Relaxed structures: amorphous SiO2/HfO2 with an oxide layer of 50% Ag and 50% C

Each slab has the added oxide between SiO2 below and HfO2 above. Learned potentials melted, quenched and relaxed it. DFT then relaxed only its middle, for up to 12 steps.

A slab (Ag4C4Hf24O106Si24), relaxed in r2SCAN:
162
Lattice="10.5 0 0 0 10.5 0 0 0 29" pbc="T T F"
O 1.528 5.65 5.083
O 10.086 7.745 5.182
O 4.692 8.739 5.224
O 2.846 0.21 5.332
O 2.357 2.89 5.284
O 7.409 8.107 5.271
O 0.362 1.265 5.358
O 3.949 4.829 5.708
O 2.122 8.178 5.703
Si 1.901 1.433 5.846
Si 2.369 4.428 5.838
Si 0.961 7.053 5.764
O 8.904 10.155 5.752
Si 8.849 8.543 5.903
Si 3.306 9.261 5.93
O 8.444 2.309 5.984
O 6.804 4.389 5.996
Si 5.981 8.136 6.034
Si 9.491 1.085 6.204
Si 5.364 5.053 6.478
O 5.612 6.641 6.517
Si 8.04 3.655 6.807
O 9.398 4.539 7.059
O 1.598 4.3 7.293
O 0.579 6.617 7.282
O 6.166 9.104 7.342
O 1.927 1.31 7.479
O 8.875 8.168 7.478
O 3.611 9.394 7.53
O 9.86 1.13 7.791
Si 0.256 5.11 7.797
O 5.057 4.369 7.908
O 7.438 3.297 8.284
Si 4.966 9.235 8.421
Si 0.757 1.27 8.595
Si 6.098 3.814 9.008
Si 8.821 8.238 9.081
O 4.845 7.877 9.328
O 0.085 5.194 9.387
O 0.827 2.583 9.534
O 5.119 10.45 9.48
O 7.887 7.052 9.649
O 10.33 8.051 9.636
O 0.857 0.067 9.678
O 8.199 9.595 9.688
O 5.344 2.711 9.883
O 6.53 4.976 9.992
O 2.418 7.978 10.228
Si 3.958 7.821 10.689
Si 7.49 5.979 10.774
Si 0.923 7.967 10.798
O 2.957 3.27 10.932
Si 1.428 2.815 11.036
Si 10.39 5.266 10.992
Si 5.191 10.485 11.119
Si 4.475 2.83 11.244
Si 0.435 0.208 11.258
Si 8.167 9.911 11.305
O 8.832 5.311 11.361
O 9.37 0.519 11.507
O 4.054 6.41 11.468
O 6.72 0.067 11.619
O 0.657 6.578 11.609
O 4.439 9.103 11.602
O 0.54 3.981 11.688
O 4.468 1.291 11.769
O 1.288 1.43 11.874
O 0.813 9.228 11.855
O 6.555 6.335 12.055
O 5.085 4.004 12.182
O 8.482 8.638 12.197
Si 5.119 5.62 12.44
Ag 2.251 5.972 13.779
Ag 7.473 7.801 13.923
Ag 10.218 8.449 13.916
O 4.745 5.917 13.954
O 1.663 3.781 14.337
O 2.901 8.62 14.451
C 3.778 9.383 14.514
O 4.644 10.153 14.543
O 10.208 0.507 14.703
C 9.276 1.2 14.726
O 8.323 1.859 14.724
O 0.064 5.17 15.025
C 0.714 4.017 15.092
O 7.455 5.939 15.113
Hf 5.526 5.864 15.863
O 0.295 3.182 15.999
O 10.306 7.876 15.999
Ag 5.951 1.687 16.127
O 3.199 5.852 16.131
Hf 9.102 6.199 16.09
O 5.926 7.785 16.244
O 6.098 3.866 16.311
C 2.451 6.072 17.105
O 5.648 0.077 17.533
O 1.57 5.171 17.551
O 8.355 7.394 17.584
O 9.001 4.963 17.681
O 1.159 10.092 17.698
O 2.448 7.139 17.815
Hf 10.139 8.879 17.753
O 8.443 9.958 17.843
O 5.276 5.616 17.883
Hf 6.538 8.771 17.891
Hf 0.095 3.525 18.015
O 9.378 2.107 18.288
Hf 6.023 3.697 18.307
O 4.464 2.624 18.675
O 1.551 2.521 18.85
O 4.778 8.354 18.801
O 10.397 7.47 19.23
Hf 1.546 0.661 19.316
Hf 5.131 0.857 19.318
O 6.901 2.13 19.269
Hf 8.534 6.238 19.329
Hf 8.43 0.8 19.404
Hf 1.489 6.19 19.493
Hf 5.106 6.644 19.554
O 6.999 7.488 19.589
O 6.887 4.938 19.84
O 10.458 4.872 19.824
O 3.337 0 19.889
O 3.33 5.504 19.942
O 6.772 10.156 19.936
O 10.257 10.321 19.925
O 1.58 0.968 21.562
O 5.081 0.967 21.564
O 8.584 0.97 21.563
O 1.583 6.217 21.561
O 5.082 6.217 21.559
O 8.582 6.219 21.561
O 1.586 3.691 21.758
O 5.084 3.69 21.758
O 8.584 3.692 21.757
O 1.588 8.942 21.759
O 5.085 8.94 21.759
O 8.584 8.943 21.758
Hf 3.335 4.805 22.045
Hf 6.834 4.806 22.045
Hf 10.335 4.806 22.044
Hf 3.337 10.056 22.049
Hf 6.834 10.056 22.048
Hf 10.336 10.056 22.046
Hf 1.585 2.219 23.146
Hf 5.085 2.22 23.148
Hf 8.585 2.22 23.146
Hf 1.586 7.469 23.145
Hf 5.084 7.468 23.146
Hf 8.583 7.47 23.145
O 3.332 0.928 23.518
O 6.834 0.927 23.518
O 10.335 0.923 23.518
O 3.337 6.177 23.515
O 6.833 6.176 23.516
O 10.333 6.174 23.516
O 3.335 3.369 23.575
O 6.835 3.368 23.572
O 10.335 3.365 23.569
O 3.335 8.617 23.577
O 6.834 8.617 23.574
O 10.335 8.614 23.569

A slab (Ag4C4Hf24O106Si24), relaxed in r2SCAN:
162
Lattice="10.5 0 0 0 10.5 0 0 0 29" pbc="T T F"
O 2.196 9.582 5.11
O 3.457 1.497 5.249
O 4.907 9.695 5.268
O 2.229 6.995 5.395
O 3.56 4.339 5.492
O 10.252 8.343 5.625
Si 3.481 10.419 5.68
Si 1.383 8.343 5.829
O 7.583 8.795 5.88
Si 3.714 2.834 6.179
Si 2.72 5.62 6.159
Si 6.082 9.27 6.345
O 10.402 2.577 6.39
O 9.355 0.16 6.465
O 1.267 4.969 6.479
Si 9.071 9.065 6.536
O 5.261 2.635 6.699
O 6.335 0.138 7.16
Si 9.438 1.567 7.246
Si 0.986 3.529 7.154
O 5.471 8.047 7.209
O 2.467 2.821 7.276
O 3.37 10.364 7.321
O 7.912 2.169 7.399
O 3.667 6.087 7.405
O 1.453 8.596 7.435
Si 6.341 1.71 7.515
O 9.073 8.654 8.125
Si 4.519 7.212 8.217
Si 2.511 9.425 8.338
O 0.241 3.894 8.527
O 10.253 1.353 8.64
O 9.43 6.233 8.865
O 3.45 8.221 8.929
O 5.784 1.566 9.047
O 4.827 4.067 9.28
O 5.507 6.675 9.374
Si 9.226 7.743 9.434
O 1.751 10.413 9.362
Si 10.006 4.868 9.565
Si 0.744 1.079 9.85
O 7.836 7.735 10.242
O 1.59 2.389 10.339
C 4.242 3.741 10.265
O 8.831 4.09 10.372
O 10.453 8.203 10.409
Si 5.255 1.281 10.52
Si 6.483 6.921 10.638
O 0.724 5.033 10.65
O 4.186 0.087 10.829
O 3.204 4.447 10.764
O 4.489 2.674 11.034
O 10.241 0.747 11.069
Si 1.723 3.828 11.066
O 6.854 5.496 11.314
O 6.515 1.035 11.472
O 5.79 7.845 11.736
Si 8.067 4.527 11.763
O 1.936 9.481 11.764
Si 0.649 8.493 11.869
Si 3.366 10.147 12.198
O 7.467 3.24 12.535
Si 9.901 0.454 12.609
O 1.454 3.66 12.669
O 9.129 5.28 12.719
O 0.95 7.148 12.671
Si 7.098 1.686 12.827
O 10.04 9.344 12.764
O 8.454 0.865 13.119
O 3.278 0.961 13.138
O 4.044 9.037 13.144
Si 5.292 8.002 13.267
O 0.414 1.305 13.549
Hf 0.229 5.714 13.823
O 4.737 6.574 13.798
Si 1.056 2.706 13.95
O 6.089 1.474 14.055
Ag 8.452 7.98 14.086
O 6.396 8.63 14.238
Hf 4.213 1.76 14.731
O 4.816 3.688 14.839
O 0.107 3.755 14.781
O 1.363 9.364 14.779
O 2.126 5.54 14.934
O 2.263 2.562 15.016
Hf 4.121 5.487 15.275
O 9.808 6.624 15.271
C 2.233 8.945 15.411
O 8.875 10.214 15.813
O 3.134 8.531 16.02
C 9.845 0.166 16.247
Ag 6.111 9.438 16.22
Ag 6.42 3.199 16.272
Hf 1.552 4.138 16.407
O 4.192 0.833 16.486
O 0.314 0.673 16.655
O 4.957 6.641 16.701
O 3.397 4.266 17.102
O 7.75 5.325 17.065
Hf 9.639 6.855 17.28
O 0.401 8.306 17.321
O 0.653 5.51 17.545
O 7.878 7.936 17.583
O 0.73 2.939 17.745
O 8.023 3.229 17.794
C 8.271 4.426 17.915
Hf 6.314 6.531 18.125
Ag 3.386 6.977 18.191
Hf 4.29 0.417 18.421
O 6.148 10.13 18.452
O 9.05 5.019 18.777
O 2.172 10.436 18.798
Hf 0.614 1.355 18.995
O 4.832 2.131 19.011
O 5.597 4.967 19.004
O 9.671 10.343 19.093
Hf 3.918 3.954 19.194
Hf 0.799 8.828 19.203
Hf 7.834 9.167 19.244
Hf 0.555 4.279 19.384
O 2.341 5.08 19.544
O 9.503 7.753 19.621
O 2.193 2.525 19.739
O 6.294 7.748 19.668
O 9.816 2.584 19.807
O 2.293 7.755 19.75
O 0.699 3.79 21.369
O 4.198 3.789 21.37
O 7.701 3.791 21.369
O 0.699 9.038 21.351
O 4.196 9.037 21.351
O 7.698 9.038 21.353
O 0.701 1.267 21.56
O 4.203 1.264 21.559
O 7.702 1.266 21.561
O 0.699 6.512 21.552
O 4.201 6.512 21.554
O 7.7 6.512 21.553
Hf 2.45 7.629 21.836
Hf 5.951 7.629 21.835
Hf 9.451 7.628 21.836
Hf 2.452 2.381 21.855
Hf 5.951 2.381 21.856
Hf 9.451 2.382 21.855
Hf 0.7 5.048 22.949
Hf 4.2 5.049 22.95
Hf 0.701 10.292 22.939
Hf 4.201 10.29 22.939
Hf 7.702 10.292 22.94
Hf 7.7 5.048 22.95
O 2.448 3.756 23.324
O 5.95 3.757 23.324
O 9.449 3.756 23.325
O 2.451 9.004 23.304
O 5.949 9.003 23.302
O 9.453 9.001 23.304
O 2.452 0.942 23.375
O 5.953 0.941 23.378
O 9.451 0.941 23.377
O 2.449 6.198 23.369
O 5.95 6.199 23.371
O 9.45 6.198 23.371

A slab (Ag4C4Hf24O106Si24), relaxed in r2SCAN:
162
Lattice="10.5 0 0 0 10.5 0 0 0 30" pbc="T T F"
O 2.8 1.732 5.438
O 3.78 4.45 5.531
O 2.109 9.531 5.67
O 5.702 6.305 5.786
O 2.849 6.98 5.863
Si 3.501 2.99 6.22
Si 4.111 5.93 6.182
O 8.087 7.658 6.256
Si 2.239 0.499 6.369
Si 1.842 8.138 6.512
O 0.204 7.961 6.569
O 4.866 2.257 6.71
O 8.111 5.045 6.659
Si 7.133 6.383 6.658
O 0.777 1.049 6.795
O 9.102 10.183 6.774
Si 9.228 8.556 7.026
O 8.94 2.442 7.083
Si 9.775 1.052 7.383
O 2.535 3.349 7.485
O 3.264 0.193 7.65
Si 8.142 3.76 7.684
O 4.159 5.885 7.806
O 6.579 3.515 7.962
O 2.259 8.384 8.081
Si 5.511 2.351 8.185
O 6.653 6.576 8.2
O 4.837 8.443 8.214
Si 3.508 9.333 8.544
Si 5.133 6.892 8.649
O 8.918 8.432 8.616
O 6.283 1.079 8.83
O 9.939 0.973 9.003
Si 2.794 3.078 9.054
O 8.663 4.085 9.195
O 4.367 2.756 9.253
O 1.846 1.88 9.506
O 2.414 4.437 9.801
O 3.429 9.569 10.118
Si 0.43 1.531 10.175
O 4.984 6.771 10.232
Si 8.421 8.655 10.17
Si 6.59 0.78 10.393
O 7.633 10.063 10.365
Si 9.33 4.134 10.663
O 7.366 7.567 10.83
O 10.193 2.784 10.869
O 10.292 5.389 10.998
O 7.168 2.11 11.076
O 9.708 8.67 11.153
O 5.255 0.5 11.262
Si 2.876 4.59 11.33
O 0.807 0.526 11.364
O 4.474 4.651 11.437
Si 5.895 7.293 11.469
Si 4.192 9.818 11.518
O 8.243 4.224 11.873
O 2.18 5.962 11.863
O 5.107 8.586 12.045
O 2.432 3.294 12.181
Si 0.646 5.754 12.342
Si 7.354 2.985 12.43
O 3.057 10.163 12.599
Si 1.528 0.202 12.781
O 5.922 6.255 12.76
Si 9.924 8.505 12.77
Si 5.046 4.834 12.934
O 0.063 7.053 13.049
O 6.071 3.62 13.167
O 0.539 9.548 13.358
O 0.661 4.646 13.546
Ag 7.979 0.018 13.636
O 7.989 2.1 13.595
O 8.543 8.541 13.593
O 1.624 1.437 13.83
Ag 10.026 2.061 13.989
O 3.857 4.744 14.014
Hf 2.249 3.416 14.174
Ag 7.579 6.727 14.532
Ag 9.721 5.104 15.149
O 2.979 8.027 15.59
O 6.479 1.063 15.733
O 0.801 3.307 15.723
C 6.748 2.192 15.832
O 3.499 2.743 15.837
O 6.992 3.314 15.987
C 3.892 8.614 15.985
O 0.054 8.098 16.173
C 9.527 8.606 16.343
O 4.828 9.191 16.392
O 8.501 9.124 16.543
O 8.348 5.991 16.553
C 3.64 2.401 17.027
O 1.295 0.651 17.069
Hf 0.162 2.255 17.204
O 4.224 1.29 17.325
O 8.932 1.316 17.41
O 3.205 3.163 18.016
Hf 8.387 5.335 18.316
O 9.901 3.977 18.365
O 6.8 4.267 18.601
O 3.155 9.18 18.62
O 6.602 9.331 18.619
Hf 4.844 10.487 18.783
Hf 1.577 0.03 18.88
Hf 8.236 0.231 18.895
O 10.14 9.65 18.862
O 6.317 1.316 19.206
O 0.872 1.914 19.279
O 8.425 7.027 19.558
O 3.309 1.051 19.794
O 1.313 7.058 19.845
O 4.883 7.005 19.948
Hf 3.069 2.989 20.071
Hf 6.757 3.058 20.115
O 8.611 1.766 20.153
Hf 10.102 3.175 20.232
Hf 3.106 7.918 20.203
Hf 6.569 8.066 20.176
Hf 10.165 8.147 20.192
O 4.851 3.741 20.597
O 1.439 4.056 20.691
O 8.419 4.304 20.683
O 1.417 9.433 20.718
O 8.317 9.389 20.684
O 4.942 9.473 20.654
O 3.143 2.953 22.309
O 6.643 2.951 22.311
O 10.143 2.953 22.313
O 3.143 8.201 22.31
O 6.643 8.202 22.311
O 10.142 8.203 22.309
O 3.143 0.228 22.506
O 6.644 0.229 22.507
O 10.143 0.23 22.507
O 3.143 5.479 22.507
O 6.644 5.479 22.507
O 10.144 5.481 22.503
Hf 1.392 4.367 22.795
Hf 4.893 4.367 22.795
Hf 8.394 4.366 22.794
Hf 1.392 9.617 22.792
Hf 4.893 9.616 22.794
Hf 8.392 9.618 22.794
Hf 3.143 1.702 23.893
Hf 6.643 1.704 23.895
Hf 10.143 1.702 23.895
Hf 3.144 6.953 23.894
Hf 6.645 6.951 23.894
Hf 10.144 6.952 23.893
O 1.392 0.556 24.317
O 4.893 0.556 24.319
O 8.394 0.558 24.319
O 1.396 2.997 24.267
O 4.889 2.997 24.268
O 8.39 2.998 24.269
O 1.392 5.806 24.319
O 4.894 5.806 24.319
O 8.396 5.806 24.319
O 1.391 8.247 24.265
O 4.893 8.247 24.267
O 8.392 8.247 24.267

A slab (Ag4C4Hf24O106Si24), relaxed in r2SCAN:
162
Lattice="10.5 0 0 0 10.5 0 0 0 30" pbc="T T F"
O 2.996 5.014 5.395
O 5.246 6.572 5.736
O 5.366 3.873 5.796
Si 4.455 5.193 6.098
O 7.318 8.254 6.331
O 0.257 4.085 6.36
O 7.016 1.911 6.535
Si 1.819 4.564 6.463
O 10.146 8.079 6.685
Si 5.887 7.631 6.821
O 3.101 0.407 6.916
O 2.465 3.141 6.984
Si 5.922 2.995 7.056
O 1.563 6.036 7.126
O 4.772 8.794 7.074
Si 8.675 8.676 7.168
O 8.685 10.321 7.217
O 2.119 8.527 7.502
Si 8.118 1.306 7.569
Si 0.922 7.451 7.565
Si 3.418 9.474 7.649
Si 3.167 1.871 7.664
O 9.255 2.443 7.68
O 4.739 2.2 7.812
Si 10.026 3.853 7.813
O 4.248 5.209 7.756
O 6.521 4.073 8.147
O 9.201 5.213 8.213
O 6.17 6.789 8.194
O 8.483 7.932 8.594
Si 5.619 5.339 8.666
O 7.323 1.287 8.983
O 0.644 3.569 8.967
O 2.486 1.594 9.12
Si 9.276 6.598 9.112
O 0.328 7.123 9.059
O 3.622 9.763 9.252
Si 1.521 2.635 9.937
O 5.08 5.329 10.155
O 8.513 6.178 10.488
Si 7.191 1.06 10.557
O 5.63 1.426 10.699
O 2.314 3.745 10.817
Si 3.417 9.324 10.809
O 0.66 1.636 10.864
O 7.599 10.018 10.884
O 3.769 7.712 11.003
O 1.898 9.73 11.191
Si 4.672 6.375 11.336
O 6.138 6.93 11.724
Si 0.912 0.349 11.826
O 7.921 1.893 11.782
Si 7.747 6.662 11.844
O 10.06 10.025 11.93
O 4.23 10.221 11.91
Si 4.872 1.195 12.086
Si 8.541 9.587 12.147
Si 3.074 3.861 12.23
O 3.953 2.494 12.332
O 3.84 5.318 12.317
O 8.491 8.008 12.29
O 0.665 6.243 12.415
C 1.312 7.053 12.94
O 7.898 5.518 12.994
O 1.402 0.995 13.246
O 5.9 1.251 13.337
Si 7.551 1.423 13.35
O 2.083 3.614 13.507
O 1.968 7.852 13.467
O 8.071 10.374 13.478
Si 1.778 2.195 14.285
Si 7.209 5.914 14.434
O 6.688 7.395 14.489
O 8.002 2.307 14.568
O 9.821 8.058 14.841
Ag 4.974 2.76 15.027
O 6.11 4.817 15.002
Ag 9.637 3.958 15.2
O 2.935 1.725 15.34
Ag 4.756 7.66 15.274
O 0.654 2.502 15.444
C 9.029 8.601 15.491
O 8.35 5.603 15.642
O 2.731 7.77 16.218
O 8.315 9.189 16.207
Ag 8.27 1.309 16.51
O 5.448 0.297 16.912
Hf 6.952 4.705 16.866
Hf 1.772 1.819 17.124
O 6.266 2.862 17.129
C 2.461 7.56 17.377
O 0.547 0.308 17.473
O 6.016 6.19 17.699
O 5.071 8.723 17.701
O 3.379 3.221 17.831
C 5.288 9.944 17.804
O 1.37 7.891 18.013
O 3.103 0.683 18.175
O 3.251 6.901 18.265
Hf 5.009 2.052 18.381
O 9.296 7.686 18.416
O 8.476 0.163 18.52
O 8.304 4.218 18.536
Hf 10.167 9.465 18.62
O 1.123 2.914 18.844
O 5.328 0.001 19.079
Hf 5.224 7.113 19.212
O 5.154 3.9 19.428
Hf 10.095 4.007 19.55
Hf 3.03 3.956 19.672
O 6.626 8.517 19.829
O 6.586 1.916 19.944
O 1.33 5.359 19.874
Hf 2.891 0.041 19.987
Hf 7.318 0.004 20.025
Hf 2.111 7.228 20.048
Hf 8.231 7.278 19.991
O 1.242 9.357 20.023
Hf 7.047 3.899 20.155
O 6.629 5.939 20.205
O 3.595 2.043 20.424
O 3.802 5.927 20.425
O 3.771 8.773 20.375
O 9.259 2.542 20.51
O 9.058 9.179 20.529
O 9.241 5.582 20.575
O 2.622 0.396 22.136
O 7.873 0.396 22.125
O 2.623 3.875 22.134
O 7.874 3.873 22.126
O 2.635 7.385 22.131
O 7.886 7.385 22.121
O 5.151 0.386 22.331
O 10.403 0.387 22.331
O 5.152 3.88 22.33
O 10.403 3.88 22.332
O 5.162 7.384 22.319
O 10.413 7.383 22.322
Hf 4.035 2.134 22.622
Hf 9.286 2.132 22.615
Hf 4.047 5.633 22.613
Hf 9.299 5.631 22.608
Hf 4.046 9.134 22.614
Hf 9.299 9.133 22.607
Hf 1.377 0.384 23.722
Hf 6.63 0.385 23.714
Hf 1.378 3.88 23.721
Hf 6.63 3.88 23.714
Hf 1.384 7.382 23.715
Hf 6.636 7.383 23.706
O 0.229 2.132 24.145
O 2.672 2.135 24.103
O 5.481 2.134 24.143
O 7.923 2.134 24.094
O 0.24 5.636 24.139
O 2.681 5.632 24.085
O 5.491 5.638 24.135
O 7.931 5.632 24.077
O 0.239 9.13 24.138
O 2.68 9.136 24.087
O 5.492 9.131 24.136
O 7.931 9.136 24.075

A slab (Ag4C4Hf24O106Si24), relaxed in r2SCAN:
162
Lattice="10.5 0 0 0 10.5 0 0 0 30" pbc="T T F"
O 10.183 8.895 5.471
O 0.717 1.18 5.694
O 9.416 6.224 5.742
O 10.373 3.712 5.82
O 7.665 4.291 6.091
O 4.187 0.811 6.189
O 5.076 3.48 6.234
Si 9.2 7.764 6.237
Si 0.645 10.102 6.166
O 7.568 8.087 6.29
O 2.205 9.547 6.322
O 2.51 2.918 6.371
Si 9.216 4.729 6.396
Si 0.905 2.618 6.496
O 4.89 8.663 6.644
Si 3.995 2.358 6.763
Si 6.223 4.49 6.839
O 5.842 6.102 6.801
Si 3.746 9.859 6.862
Si 6.169 7.696 7.099
O 10.27 10.38 7.499
O 9.73 7.758 7.772
O 9.373 4.705 8.026
O 0.59 2.769 8.116
O 4.166 2.169 8.383
O 6.368 3.982 8.367
Si 9.988 9.17 8.513
O 3.679 10.112 8.482
O 6.127 0.39 8.664
O 6.428 7.874 8.723
Si 10.389 3.931 9.038
Si 4.596 0.791 9.145
O 0.977 9.071 9.133
O 8.571 9.499 9.19
Si 7.437 0.075 9.648
O 1.226 4.698 9.609
O 8.21 1.501 9.735
O 2.522 6.928 9.717
Si 5.754 4.402 9.793
O 4.12 4.716 9.783
Si 2.625 5.364 10.182
O 6.564 5.72 10.203
Si 6.457 7.317 10.232
O 9.377 3.665 10.342
Si 1.714 8.218 10.305
O 4.486 1.122 10.71
O 6.53 3.308 10.742
Si 8.066 2.716 10.776
O 5.08 7.67 11.015
O 7.728 7.76 11.117
O 2.635 9.312 11.052
O 6.984 10.097 11.128
Ag 9.228 6.004 11.34
O 0.625 7.65 11.402
O 2.525 5.276 11.793
Si 4.378 1.651 12.251
O 8.253 2.221 12.303
O 3.95 3.218 12.314
Si 7.6 9.077 12.355
Si 5.028 7.497 12.64
O 9.222 8.923 12.639
Si 2.781 9.576 12.648
O 3.321 0.586 12.92
Si 3.577 4.7 12.916
Si 0.134 8.228 12.906
O 4.76 5.897 12.989
O 5.756 1.633 13.061
O 6.429 8.135 13.183
O 3.786 8.401 13.168
O 1.316 9.315 13.312
Si 7.319 1.429 13.387
O 7.813 5.273 13.495
O 7.557 10.364 13.517
O 10.486 7.011 13.941
O 2.92 4.524 14.36
C 7.67 5.921 14.448
Ag 2.155 6.668 14.516
O 9.66 2.801 14.839
Ag 0.982 3.854 14.804
O 7.524 2.183 14.874
C 8.533 2.945 15.348
O 7.542 6.553 15.407
O 5.738 9.941 15.596
O 3.597 8.032 15.833
C 6.831 9.717 15.886
Ag 10.302 6.347 16.094
O 8.228 3.764 16.272
O 7.917 9.478 16.277
C 2.851 8.086 16.79
O 1.599 8.408 16.763
O 3.347 7.839 18.006
O 10.018 5.394 18.124
O 2.866 2.778 18.22
O 6.304 2.825 18.22
O 9.762 8.108 18.22
O 6.359 0.072 18.35
O 9.843 0.104 18.295
O 9.95 2.889 18.278
O 2.872 5.261 18.311
O 6.328 5.285 18.293
O 6.401 8.097 18.282
Hf 8.082 3.971 18.415
O 2.89 10.354 18.37
Hf 0.946 9.357 18.526
Hf 1.164 3.983 18.665
Hf 4.617 3.979 18.65
Hf 4.74 9.303 18.711
Hf 8.103 9.27 18.656
Hf 9.873 6.671 19.724
Hf 2.864 1.378 19.764
Hf 6.378 1.477 19.789
Hf 9.875 1.484 19.791
Hf 2.917 6.628 19.789
Hf 6.406 6.661 19.756
O 1.22 7.805 19.799
O 8.113 2.591 19.944
O 1.164 2.57 20.102
O 4.597 2.569 20.074
O 8.205 5.284 20.111
O 4.616 7.826 20.093
O 8.137 7.815 20.09
O 1.096 0.057 20.233
O 1.114 5.294 20.244
O 4.622 5.276 20.243
O 4.64 0.066 20.279
O 8.135 0.063 20.255
O 2.882 1.198 21.914
O 6.382 1.195 21.914
O 9.888 1.2 21.916
O 2.881 6.447 21.912
O 6.385 6.444 21.91
O 9.893 6.45 21.913
O 2.879 3.92 22.11
O 6.381 3.918 22.107
O 9.882 3.921 22.107
O 2.883 9.171 22.113
O 6.382 9.168 22.108
O 9.884 9.171 22.112
Hf 1.131 5.037 22.396
Hf 4.63 5.032 22.392
Hf 8.131 5.033 22.395
Hf 1.133 10.286 22.4
Hf 4.632 10.284 22.399
Hf 8.132 10.282 22.399
Hf 2.878 2.447 23.499
Hf 6.379 2.446 23.499
Hf 9.882 2.449 23.499
Hf 2.883 7.696 23.499
Hf 6.382 7.694 23.497
Hf 9.885 7.698 23.501
O 1.132 1.156 23.872
O 4.63 1.151 23.872
O 8.128 1.151 23.87
O 1.128 3.598 23.926
O 4.63 3.592 23.92
O 8.13 3.593 23.922
O 1.132 6.404 23.873
O 4.633 6.399 23.866
O 8.133 6.401 23.866
O 1.134 8.846 23.929
O 4.634 8.841 23.924
O 8.131 8.842 23.925

A slab (Ag4C4Hf24O106Si24), relaxed in r2SCAN:
162
Lattice="10.5 0 0 0 10.5 0 0 0 30" pbc="T T F"
O 1.71 0.561 5.499
O 2.025 3.406 5.626
O 8.828 3.955 5.937
O 2.77 6.049 5.889
O 9.518 6.581 5.879
O 4.935 7.755 6.002
O 2.35 8.626 6.007
O 10.242 9.147 5.973
Si 1.447 2 6.22
O 10.325 1.927 6.343
Si 1.227 9.735 6.342
O 7.623 1.511 6.447
Si 3.375 7.465 6.457
Si 2.111 4.739 6.603
O 7.717 8.217 6.553
Si 8.882 2.516 6.714
Si 9.522 5.212 6.721
Si 9.323 7.994 6.661
Si 6.15 8.318 6.973
O 0.576 4.932 7.101
O 5.924 9.937 7.066
Si 6.875 0.625 7.614
O 2.175 1.933 7.677
O 3.033 4.495 7.898
O 1.116 10.161 7.932
O 8.635 5.38 8.089
O 3.365 7.484 8.082
O 9.944 7.774 8.167
O 8.842 2.826 8.312
O 5.944 7.46 8.353
O 8.086 10.448 8.459
O 5.98 1.523 8.606
Si 1.67 0.915 8.829
Si 8.258 4.146 9.064
Si 4.543 7.228 9.172
O 6.67 3.954 9.287
Si 3.391 4.427 9.46
Si 5.805 2.656 9.742
Si 10.277 8.026 9.724
O 2.788 0.329 9.83
O 0.758 1.878 9.82
O 4.275 3.119 9.78
O 4.235 5.768 9.82
Si 8.485 10.275 10.002
O 9.924 9.573 10.063
O 1.298 7.837 10.306
O 4.575 8.32 10.345
O 2.057 4.185 10.372
O 8.961 4.291 10.485
O 9.347 7.095 10.685
O 8.58 1.183 10.782
O 7.385 9.349 10.762
Si 1.342 2.865 10.996
O 6.194 2.089 11.215
Si 2.674 0.398 11.458
O 2.345 1.928 11.886
Si 1.579 8.256 11.883
Si 4.4 8.722 11.894
Si 7.556 1.61 11.976
O 1.511 9.886 11.987
O 4.067 10.316 12.021
O 0.237 3.406 12.082
Si 9.21 4.06 12.051
Si 9.415 7.06 12.319
O 6.208 5.295 12.354
O 3.086 7.869 12.389
Si 7.228 9.198 12.384
O 8.228 2.92 12.665
O 5.779 8.539 12.711
O 9.205 5.508 12.782
O 0.417 7.546 12.759
O 7.343 0.269 12.9
O 8.355 8.148 12.915
C 5.506 4.899 13.2
O 4.742 4.478 13.962
Ag 0.606 3.098 14.268
O 7.068 5.798 15.246
O 7.992 3.752 15.409
O 3.487 2.283 15.8
C 7.891 4.998 15.776
C 3.941 1.224 15.992
O 4.425 0.184 16.099
O 1.49 7.886 16.058
C 2.591 7.556 16.229
O 0.431 2.862 16.262
O 3.689 7.207 16.343
O 8.691 5.376 16.729
Ag 6.575 7.49 16.661
Ag 9.405 7.62 16.947
O 8.339 0.802 16.971
Hf 8.926 2.653 17.021
Ag 5.174 4.553 17.824
Hf 1.549 2.828 18.003
O 7.349 3.361 18.172
O 2.922 4.281 18.225
O 2.66 1.119 18.323
O 6.188 8.982 18.311
O 10.483 1.395 18.437
O 9.928 3.704 18.54
O 6.142 1.024 18.595
O 9.815 9.306 18.568
Hf 7.835 10.283 18.64
O 6.64 6.154 18.654
O 2.833 9.054 18.669
O 9.859 6.457 18.874
Hf 8.364 5.059 19.065
Hf 1.121 10.253 19.076
Hf 4.538 10.333 19.083
Hf 6.452 2.413 20.11
O 1.407 3.229 20.055
Hf 6.318 7.508 20.109
Hf 9.966 2.389 20.23
O 4.902 3.589 20.155
Hf 9.679 7.841 20.21
O 7.897 8.814 20.202
O 8.259 1.016 20.29
Hf 3.055 4.383 20.26
Hf 2.877 7.695 20.288
O 1.061 8.636 20.442
O 4.682 8.752 20.39
O 8.232 3.606 20.543
O 1.744 6.002 20.554
O 4.435 6.202 20.576
O 0.869 0.782 20.711
O 4.83 0.906 20.683
O 8.126 6.332 20.724
O 2.936 2.17 22.31
O 6.436 2.177 22.315
O 9.93 2.174 22.304
O 2.945 7.418 22.305
O 6.452 7.425 22.309
O 9.935 7.419 22.3
O 2.941 4.891 22.506
O 6.44 4.897 22.512
O 9.94 4.891 22.502
O 2.943 10.143 22.497
O 6.441 10.147 22.505
O 9.938 10.146 22.494
Hf 1.189 0.758 22.783
Hf 4.691 0.761 22.796
Hf 8.189 0.765 22.789
Hf 1.19 6.004 22.787
Hf 4.691 6.009 22.794
Hf 8.194 6.012 22.791
Hf 2.937 3.42 23.898
Hf 6.438 3.427 23.902
Hf 9.937 3.421 23.894
Hf 2.943 8.672 23.888
Hf 6.446 8.674 23.894
Hf 9.941 8.673 23.884
O 1.182 2.124 24.259
O 4.684 2.127 24.272
O 8.19 2.131 24.267
O 1.188 4.567 24.321
O 4.685 4.57 24.326
O 8.191 4.575 24.323
O 1.191 7.376 24.253
O 4.696 7.377 24.264
O 8.201 7.381 24.266
O 1.192 9.818 24.309
O 4.691 9.818 24.318
O 8.194 9.825 24.316
